Relaxed structures from a DFT study of N on O's site in SnO2 (P42/mnm)

They can include metastable forms, forms that only their symmetry keeps from distorting, and reference structures, such as a clean host or a free molecule. Many lattices were held, and may come from another functional. Learned potentials proposed many of the starting structures, and made any amorphous part.

A supercell with the defect (1 N, 79 O and 40 Sn atoms, net moment 1 μB), relaxed in HSE06:
120
Lattice="9.5191 -4.7596 -6.4013 -4.7596 -9.5191 6.4013 -9.5191 4.7596 -6.4013" pbc="T T T"
O 0.906 -0.946 -11.194
O 1.468 -3.304 -9.6
O -1.463 -1.46 -9.602
Sn 0.002 0 -9.602
O -3.308 1.46 -9.6
O -3.841 -5.675 -7.999
O -0.916 -3.831 -8.005
O 3.84 -3.836 -8.002
Sn -2.379 -2.379 -8.002
Sn 2.385 -2.376 -8.002
O -3.839 -0.922 -8.002
O 0.922 -0.925 -8.001
O -5.681 0.923 -8
N -3.316 -8.078 -6.402
O -1.436 -6.194 -6.402
O 3.302 -6.217 -6.401
Sn 0.01 -4.75 -6.402
Sn 4.759 -4.761 -6.402
Sn -4.766 -4.748 -6.402
O -3.303 -3.298 -6.401
O 1.465 -3.298 -6.402
O 6.215 -3.303 -6.401
O -6.217 -1.458 -6.402
O -1.458 -1.458 -6.402
Sn -4.76 -0.002 -6.402
Sn 0 -0.004 -6.402
O -8.06 1.457 -6.402
O -3.303 1.456 -6.402
O -5.705 -8.615 -4.792
O -0.912 -8.599 -4.804
O 3.835 -8.598 -4.8
Sn 7.126 -7.151 -4.794
Sn -7.141 -7.144 -4.8
Sn -2.359 -7.118 -4.783
Sn 2.381 -7.137 -4.8
O -3.841 -5.675 -4.805
O 0.929 -5.676 -4.798
O 5.678 -5.685 -4.8
O -5.69 -3.838 -4.801
O -0.916 -3.83 -4.798
O 3.84 -3.836 -4.801
Sn -7.142 -2.376 -4.801
Sn -2.379 -2.378 -4.801
Sn 2.385 -2.377 -4.801
O -8.597 -0.918 -4.803
O -3.839 -0.922 -4.801
O 0.922 -0.925 -4.802
O -5.681 0.923 -4.804
Sn -7.139 2.379 -4.801
O -1.455 -10.975 -3.202
Sn 0.004 -9.521 -3.2
Sn 4.753 -9.523 -3.2
O -3.299 -8.059 -3.188
O 1.458 -8.059 -3.201
O 6.212 -8.067 -3.195
O -6.218 -6.223 -3.201
O -1.452 -6.21 -3.191
O 3.302 -6.217 -3.199
Sn -9.515 -4.76 -3.201
Sn -4.766 -4.763 -3.201
Sn 0.007 -4.751 -3.2
Sn 4.759 -4.759 -3.2
O -8.061 -3.299 -3.201
O -3.308 -3.307 -3.207
O 1.468 -3.304 -3.203
O -10.971 -1.451 -3.212
O -6.217 -1.457 -3.203
O -1.464 -1.46 -3.201
Sn -9.512 0.008 -3.202
Sn -4.761 0.001 -3.202
Sn 0.002 0 -3.202
O -3.309 1.46 -3.203
Sn 2.377 -11.904 -1.601
O 0.926 -10.44 -1.599
O -5.683 -8.602 -1.599
O -0.919 -8.596 -1.601
O 3.83 -8.598 -1.601
Sn -7.139 -7.145 -1.6
Sn -2.383 -7.142 -1.596
Sn 2.377 -7.136 -1.601
O -8.592 -5.684 -1.601
O -3.84 -5.681 -1.601
O 0.922 -5.678 -1.599
O -10.43 -3.837 -1.598
O -5.684 -3.839 -1.602
O -0.923 -3.836 -1.601
Sn -11.877 -2.358 -1.619
Sn -7.138 -2.377 -1.602
Sn -2.393 -2.39 -1.608
Sn 2.381 -2.38 -1.601
O -8.591 -0.917 -1.604
O -3.842 -0.925 -1.602
O 0.906 -0.946 -1.609
O -1.454 -10.974 0
O 3.313 -10.99 0
Sn 0.002 -9.517 0
O -3.304 -8.065 0
O 1.457 -8.058 0
O -10.985 -6.204 -0.001
O -6.218 -6.222 0
O -1.459 -6.217 -0.001
Sn -9.504 -4.763 0
Sn -4.764 -4.763 0
Sn -0.002 -4.758 0
O -8.056 -3.301 0
O -3.309 -3.308 0
O -1.48 -1.478 0
Sn -0.043 -0.044 0
O 0.926 -10.44 1.599
O -5.683 -8.602 1.599
O -0.918 -8.596 1.6
Sn -7.138 -7.145 1.6
Sn -2.383 -7.142 1.595
O -8.592 -5.684 1.601
O -3.839 -5.681 1.6
O -0.923 -3.836 1.6
O -1.455 -10.974 3.202
O -3.299 -8.059 3.187
O -6.217 -6.223 3.201
O -5.705 -8.615 4.792
